Relaxed surfaces of Zn3Al8BeO16 (P63mc)

Miller indices refer to the conventional cell with roughly a = 5.7 Å, c = 18.3 Å. A slab's termination, or an adsorbate's site, needn't be the most stable one. Unless it was free, the lattice is the bulk crystal's, which may come from another functional.

A (0001) slab (16 Al, 2 Be, 32 O and 6 Zn atoms), relaxed in r2SCAN with the first 28 atoms held:
56
Lattice="5.6851 0 0 -2.8426 4.9235 0 0 0 31.2851" pbc="T T F"
Al 0 3.282 11.193
Zn 2.843 1.641 11.799
O -1.249 2.561 12.418
O 1.249 2.561 12.418
O 0 4.725 12.418
O 0 0 12.579
Al 0 1.637 13.535
Al -1.425 4.105 13.535
Al 1.425 4.105 13.535
O 1.388 0.801 14.549
O 4.297 0.801 14.549
O 0 3.282 14.543
O 2.843 3.321 14.549
Al 2.843 1.641 15.156
Be 0 3.282 16.129
Zn 0 0 16.157
O 0 1.836 16.949
O -1.253 4.006 16.949
O 1.253 4.006 16.949
O 2.843 1.641 16.959
Al -1.41 2.468 18.03
Al 1.41 2.468 18.03
Al 0 4.91 18.03
O 0 3.282 19.023
O 1.587 0.916 19.105
O 4.098 0.916 19.105
O 2.843 3.091 19.105
Zn 0 0 19.767
Be 2.843 1.641 7.095
Zn 0 0 7.2
O 1.593 0.92 7.663
O 4.092 0.92 7.663
O 2.843 3.084 7.663
O 0 3.282 7.9
Al -1.375 2.489 8.846
Al 1.375 2.489 8.846
Al 0 4.87 8.846
O 2.843 1.641 9.754
O 0 1.804 9.944
O -1.281 4.022 9.944
O 1.281 4.022 9.944
Zn 0 0 10.679
Al 2.843 1.641 20.392
Zn 0 3.282 20.953
O 2.843 0.183 21.554
O 1.579 2.37 21.554
O 4.106 2.37 21.554
O 0 0 21.744
Al 1.416 0.818 22.762
Al 4.269 0.818 22.762
Al 2.843 3.288 22.762
O 2.843 1.641 23.609
O 0 1.603 23.702
O -1.454 4.122 23.702
O 1.454 4.122 23.702
Al 0 3.282 23.929

A (10-10) slab (48 Al, 6 Be, 96 O and 18 Zn atoms), relaxed in r2SCAN:
168
Lattice="5.6851 0 0 0 18.3176 0 0 0 28.7104" pbc="T T F"
O 0 3.859 6.868
Zn 0 1.882 7.105
O 2.843 3.507 7.092
Al 2.843 9.305 7.093
O 1.614 8.149 7.27
O 4.072 8.149 7.27
Zn 0 7.331 7.54
Al 1.448 4.439 7.763
Al 4.237 4.439 7.763
O 1.48 1.124 7.861
O 4.205 1.124 7.861
O 1.507 14.497 7.869
O 4.178 14.497 7.869
O 2.843 5.732 8.149
Be 2.843 7.261 8.208
Al 2.843 2.121 8.394
O 2.843 10.354 8.419
O 0 5.702 8.481
Zn 2.843 12.929 8.495
Al 2.843 15.449 8.545
O 0 10.223 8.743
Al 0 14.05 8.677
O 2.843 17.159 8.718
O 0 17.134 8.846
O 1.584 3.599 9.337
O 4.101 3.599 9.337
Al 1.416 18.215 9.252
Al 4.269 18.215 9.252
Al 1.408 9.313 9.409
Al 4.277 9.313 9.409
O 2.843 8.144 9.595
O 1.252 12.663 9.576
O 4.434 12.663 9.576
O 0 8.029 9.949
O 2.843 1.057 9.959
O 0 0.951 10.234
Zn 0 2.812 10.213
Al 0 6.237 10.237
Al 0 11.526 10.2
Al 2.843 4.539 10.291
O 2.843 14.788 10.335
Be 0 16.442 10.275
O 0 14.826 10.354
O 1.494 5.697 11.028
O 4.191 5.697 11.028
O 1.267 10.196 10.968
O 4.418 10.196 10.968
O 1.252 17.226 11.029
O 4.433 17.226 11.029
Al 1.428 13.811 11.109
Al 4.257 13.811 11.109
O 0 12.657 11.725
Al 0 0.003 11.808
Zn 2.843 1.605 11.775
Zn 2.843 16.452 11.815
O 2.843 3.668 11.893
Zn 2.843 10.926 11.926
O 2.843 12.841 11.946
O 0 3.548 12.042
Zn 2.843 7.192 11.958
Al 0 9.22 11.956
Al 1.422 4.619 12.7
Al 4.263 4.619 12.7
O 1.248 8.075 12.727
O 4.437 8.075 12.727
O 1.259 1.062 12.809
O 4.426 1.062 12.809
O 1.452 14.796 12.754
O 4.233 14.796 12.754
Al 0 2.294 13.503
O 0 5.659 13.467
O 2.843 5.666 13.455
Be 0 7.242 13.495
O 0 10.145 13.541
Al 0 15.432 13.542
Zn 0 12.093 13.568
Al 2.843 13.816 13.556
O 0 17.224 13.611
O 2.843 10.218 13.724
O 2.843 17.201 13.784
O 1.244 3.529 14.219
O 4.441 3.529 14.219
Al 1.425 18.294 14.339
Al 4.26 18.294 14.339
Al 1.418 9.135 14.372
Al 4.267 9.135 14.372
O 1.599 12.688 14.491
O 4.087 12.688 14.491
O 0 8.042 14.926
O 0 1.059 14.986
Zn 2.843 2.934 15.143
O 2.843 8.065 15.1
O 2.843 0.986 15.17
Al 0 4.658 15.154
Al 2.843 6.274 15.169
Al 2.843 11.453 15.207
O 2.843 14.818 15.243
Be 2.843 16.401 15.215
O 0 14.825 15.255
O 1.583 10.221 15.901
O 4.102 10.221 15.901
O 1.39 5.637 15.957
O 4.295 5.637 15.957
Al 1.421 13.778 16.011
Al 4.264 13.778 16.011
O 1.595 17.233 15.983
O 4.09 17.233 15.983
O 2.843 12.707 16.669
Al 2.843 0.061 16.754
Zn 0 1.767 16.784
O 0 3.683 16.764
O 0 12.826 16.818
Zn 0 16.351 16.753
Zn 0 7.294 16.895
Al 2.843 9.162 16.902
Zn 0 10.763 16.935
O 2.843 3.498 16.985
Al 1.414 4.652 17.601
Al 4.271 4.652 17.601
O 1.576 1.037 17.742
O 4.109 1.037 17.742
O 1.591 8.067 17.681
O 4.094 8.067 17.681
O 1.348 14.856 17.682
O 4.337 14.856 17.682
O 0 5.629 18.375
O 2.843 5.667 18.357
Be 2.843 7.283 18.435
Al 0 13.697 18.419
Al 2.843 2.367 18.51
O 2.843 10.11 18.476
Zn 2.843 11.971 18.497
Al 2.843 15.396 18.473
O 0 10.216 18.751
O 2.843 17.188 18.762
O 1.591 3.505 19.134
O 4.094 3.505 19.134
O 0 17.303 19.116
Al 1.435 0.154 19.301
Al 4.251 0.154 19.301
O 1.259 12.758 19.373
O 4.426 12.758 19.373
Al 1.426 9.057 19.458
Al 4.259 9.057 19.458
O 2.843 7.975 19.864
O 2.843 1.064 19.967
Al 2.843 4.891 20.034
O 0 8 19.993
Zn 0 3.771 20.215
Al 0 6.291 20.165
O 2.843 14.861 20.229
O 0 1.195 20.291
Al 0 11.279 20.316
Be 0 16.42 20.502
O 0 14.89 20.561
O 1.335 5.338 20.841
O 4.35 5.338 20.841
O 1.363 10.283 20.849
O 4.322 10.283 20.849
Al 1.395 13.598 20.947
Al 4.29 13.598 20.947
Zn 2.843 16.49 21.17
O 1.229 17.308 21.441
O 4.456 17.308 21.441
Al 0 0.146 21.618
Zn 2.843 11.041 21.605
O 0 12.666 21.619
O 2.843 13.018 21.842

A (10-13) slab (48 Al, 6 Be, 96 O and 18 Zn atoms), relaxed in r2SCAN with the first 62 atoms held:
168
Lattice="5.6851 0 0 2.8426 23.5308 0 0 0 25.6663" pbc="T T F"
O 5.685 9.301 10.657
O 2.843 9.172 10.803
Zn 5.685 19.928 10.793
O 5.685 17.67 11.031
Zn 2.843 12.518 11.143
O 2.843 17.641 11.057
Zn 2.843 2.194 11.251
Be 2.843 7.625 11.414
O 4.43 11.427 11.441
O 6.94 11.427 11.441
Al 2.843 15.823 11.705
O 4.098 22.798 11.93
O 7.272 22.798 11.93
Al 1.433 9.616 11.974
Al 4.252 9.616 11.974
O 4.095 19.968 12.004
O 7.275 19.968 12.004
Al 2.843 21.377 11.979
Al 5.685 0.693 12.149
Be 2.843 18.876 12.053
Al 5.685 3.548 12.337
O 1.388 4.862 12.324
O 4.297 4.862 12.324
O 1.249 2.099 12.356
O 4.436 2.099 12.356
O 5.685 13.802 12.433
O 2.843 14.052 12.379
O 1.59 7.81 12.492
O 4.095 7.81 12.492
Zn 5.685 6.617 12.709
Al 5.685 17.088 12.72
Al 5.685 11.943 12.787
O 4.23 16.088 12.992
O 7.14 16.088 12.992
O 5.685 10.063 13.133
Zn 5.685 22.738 13.059
O 2.843 9.878 13.231
Al 2.843 4.808 13.359
Al 4.26 14.282 13.617
Al 7.11 14.282 13.617
O 2.843 18.606 13.694
Al 2.843 8.084 13.875
O 5.685 18.491 13.851
Al 4.252 19.845 13.88
Al 7.118 19.845 13.88
O 2.843 21.129 13.869
O 5.685 0.741 14.041
O 4.436 12.444 14.118
O 6.935 12.444 14.118
O 5.685 21.072 14.07
O 2.843 0.741 14.296
Al 1.425 1.999 14.259
Al 4.26 1.999 14.259
O 2.843 3.281 14.285
O 5.685 3.3 14.251
Zn 2.843 11.384 14.445
O 2.843 6.211 14.49
O 5.685 6.081 14.635
Zn 2.843 16.837 14.626
O 2.843 14.579 14.864
O 5.685 14.55 14.89
Zn 5.685 9.428 14.976
O 5.685 12.295 7.017
O 5.685 20.636 7.283
Zn 5.685 15.558 7.549
Be 5.685 10.916 7.675
O 4.167 14.513 7.675
O 7.204 14.513 7.675
O 1.583 2.41 8.01
O 4.102 2.41 8.01
Be 5.685 22 8.038
Al 5.685 19.164 8.105
O 4.432 23.201 8.123
O 6.938 23.201 8.123
Zn 5.685 0.995 8.172
Al 4.377 12.818 8.227
Al 6.994 12.818 8.227
Al 2.843 1.047 8.261
Al 2.843 3.738 8.449
Zn 5.685 3.816 8.369
O 5.685 17.31 8.402
O 1.599 5.111 8.467
O 4.086 5.111 8.467
O 1.523 7.894 8.528
O 4.163 7.894 8.528
Al 2.843 6.655 8.62
O 4.404 10.881 8.586
O 6.966 10.881 8.586
O 2.843 16.938 8.601
Al 2.843 15.101 8.778
Zn 2.843 9.489 8.851
O 2.843 13.07 9.195
O 4.277 19.175 9.213
O 7.093 19.175 9.213
Al 2.843 20.076 9.286
Al 5.685 7.856 9.425
O 5.685 12.925 9.512
Al 4.236 17.317 9.761
Al 7.135 17.317 9.761
O 5.685 21.711 9.816
O 2.843 21.605 10.004
O 2.843 0.701 10.072
Al 5.685 11.102 10.066
Al 4.3 22.962 10.056
Al 7.07 22.962 10.056
O 5.685 0.589 10.179
O 2.843 3.834 10.263
O 4.096 15.526 10.26
O 7.274 15.526 10.26
O 5.685 3.877 10.429
Al 1.406 5.102 10.464
Al 4.279 5.102 10.464
O 2.843 6.351 10.457
O 5.685 6.381 10.452
Zn 5.685 14.505 10.66
Zn 2.843 22.629 15.09
Be 5.685 4.559 15.154
O 1.578 8.343 15.294
O 4.108 8.343 15.294
Al 5.685 12.76 15.492
Al 1.461 6.529 15.848
Al 4.225 6.529 15.848
Be 5.685 15.819 15.836
O 4.446 16.831 15.795
O 6.924 16.831 15.795
O 4.404 19.688 15.786
O 6.966 19.688 15.786
Al 5.685 18.346 15.919
O 5.685 11.001 16.079
Al 5.685 21.107 16.056
O 4.445 22.555 16.086
O 6.925 22.555 16.086
Al 2.843 0.463 16.225
O 1.465 1.847 16.175
O 4.22 1.847 16.175
O 1.299 4.707 16.251
O 4.386 4.707 16.251
Zn 2.843 3.431 16.365
O 2.843 10.812 16.377
Al 2.843 14.073 16.57
Al 2.843 8.809 16.803
O 4.263 13.013 16.791
O 7.107 13.013 16.791
O 2.843 6.97 16.977
Zn 2.843 19.683 17.2
Al 5.685 1.791 17.327
O 5.685 6.616 17.252
Al 4.385 11.13 17.36
Al 6.986 11.13 17.36
Al 5.685 4.762 17.488
Al 4.221 16.792 17.626
Al 7.149 16.792 17.626
O 2.843 15.442 17.672
O 5.685 15.474 17.696
O 5.685 17.903 17.732
O 1.504 9.429 17.901
O 4.181 9.429 17.901
O 5.685 21.252 17.895
Al 4.256 22.474 17.943
Al 7.114 22.474 17.943
O 2.843 0.174 18.045
O 2.843 17.879 17.969
O 5.685 0.218 18.087
Zn 5.685 8.35 18.062
Zn 5.685 13.649 18.174
O 2.843 21.334 18.155
O 5.685 3.271 18.275
O 5.685 11.742 18.535

A (10-12) slab (48 Al, 6 Be, 96 O and 18 Zn atoms), relaxed in r2SCAN with the first 87 atoms held:
168
Lattice="5.6851 0 0 0 20.7965 0 0 0 28.9587" pbc="T T F"
Al 2.843 2.548 11.25
Zn 0 9.594 11.307
Zn 2.843 19.992 11.307
O 0 16.741 11.422
O 2.843 16.64 11.589
O 2.843 13.836 11.724
O 0 13.823 11.761
O 1.255 18.975 11.8
O 4.43 18.975 11.8
Al 0 3.978 12.014
O 2.843 11.281 11.989
Al 1.418 12.558 11.971
Al 4.267 12.558 11.971
O 2.843 0.931 12.239
O 0 11.329 12.239
O 0 0.695 12.338
O 2.843 8.161 12.4
O 1.455 3.045 12.466
O 4.23 3.045 12.466
Be 2.843 15.233 12.475
Al 1.433 6.901 12.646
Al 4.252 6.901 12.646
O 0 8.143 12.607
O 2.843 5.649 12.692
Al 1.433 17.293 12.658
Al 4.252 17.293 12.658
O 0 5.566 12.868
Al 0 19.73 13.029
Zn 2.843 9.865 13.316
Al 1.425 1.385 13.413
Al 4.26 1.385 13.413
O 1.59 15.613 13.5
O 4.095 15.613 13.5
O 0 17.945 13.715
O 2.843 17.782 13.845
Zn 2.843 4.083 13.934
O 1.388 12.685 13.878
O 4.297 12.685 13.878
Zn 0 14.481 13.934
Al 0 11.396 14.134
O 1.249 20.467 14.244
O 4.436 20.467 14.244
O 1.249 9.975 14.419
O 4.436 9.975 14.419
O 1.255 7.113 14.522
O 4.43 7.113 14.522
Al 0 8.554 14.474
O 0 1.883 14.615
O 2.843 1.907 14.584
Al 0 5.726 14.832
Al 2.843 16.137 14.809
Zn 2.843 19.486 14.761
Al 2.843 12.822 14.905
O 1.253 4.345 15.117
O 4.432 4.345 15.117
Be 0 3.28 15.366
Al 0 0.217 15.587
Zn 2.843 7.263 15.643
Zn 0 17.661 15.643
O 2.843 14.41 15.759
O 0 14.309 15.926
O 0 11.505 16.06
O 2.843 11.492 16.097
O 1.587 16.644 16.137
O 4.098 16.644 16.137
O 0 8.95 16.325
Al 1.425 10.227 16.308
Al 4.26 10.227 16.308
Al 2.843 1.647 16.351
O 2.843 8.998 16.576
O 0 19.396 16.576
O 0 5.83 16.736
O 2.843 19.161 16.675
O 1.388 0.714 16.803
O 4.297 0.714 16.803
Be 0 12.902 16.811
O 2.843 5.811 16.944
O 0 3.318 17.028
Al 1.41 4.57 16.983
Al 4.275 4.57 16.983
Al 1.41 14.962 16.995
Al 4.275 14.962 16.995
O 2.843 3.234 17.204
Al 2.843 17.399 17.365
Zn 0 7.534 17.652
Al 1.418 19.85 17.75
Al 4.267 19.85 17.75
Zn 0 1.572 7.21
O 0 19.018 7.273
O 1.5 0.535 7.54
O 4.185 0.535 7.54
O 2.843 3.095 8.008
O 0 3.379 7.957
Be 0 17.77 8.181
Al 1.302 19.727 8.377
Al 4.383 19.727 8.377
Al 2.843 1.235 8.504
Al 1.422 3.522 9.054
Al 4.264 3.522 9.054
O 1.282 17.943 9.08
O 4.403 17.943 9.08
O 2.843 20.212 9.28
O 1.526 15 9.552
O 4.159 15 9.552
Zn 2.843 16.521 9.611
O 0 20.091 9.618
O 1.596 1.973 9.944
O 4.089 1.973 9.944
Al 2.843 13.711 9.88
Zn 0 6.364 10.047
O 1.616 12.315 10.067
O 4.069 12.315 10.067
O 0 4.324 10.215
O 2.843 4.262 10.202
O 1.604 9.481 10.182
O 4.081 9.481 10.182
Al 2.843 10.973 10.19
Al 0 15.017 10.428
Zn 0 0.987 10.469
Al 0 18.36 10.503
Al 2.843 8.331 10.588
O 1.65 6.718 10.716
O 4.035 6.718 10.716
Be 2.843 5.635 10.981
O 1.273 13.242 17.802
O 4.412 13.242 17.802
O 2.843 15.573 17.999
Zn 2.843 12.116 18.061
O 1.463 10.409 18.242
O 4.222 10.409 18.242
Zn 0 1.645 18.26
O 0 15.353 18.418
Al 2.843 9.137 18.513
O 1.604 18.124 18.545
O 4.081 18.124 18.545
O 1.608 7.623 18.712
O 4.077 7.623 18.712
Al 2.843 6.238 18.751
O 1.596 4.818 18.934
O 4.089 4.818 18.934
O 0 20.407 18.885
O 2.843 20.402 18.897
Al 0 13.626 19.022
Al 2.843 3.371 19.137
Zn 0 17.288 19.091
Al 0 10.667 19.344
O 1.598 2.063 19.397
O 4.087 2.063 19.397
Be 2.843 0.941 19.701
O 0 12.257 20.041
Al 2.843 18.867 20.028
Zn 0 4.905 20.197
O 2.843 9.115 20.383
O 0 9.233 20.412
Al 1.364 7.996 20.495
Al 4.321 7.996 20.495
Al 0 19.94 20.742
O 0 6.815 20.922
O 2.843 6.785 20.886
O 1.41 19.004 20.976
O 4.275 19.004 20.976
Al 1.341 2.052 21.209
Al 4.344 2.052 21.209
O 2.843 1.037 21.336
O 2.843 3.415 21.262
O 0 0.849 21.437
O 0 3.335 21.388
Zn 2.843 5.143 21.542
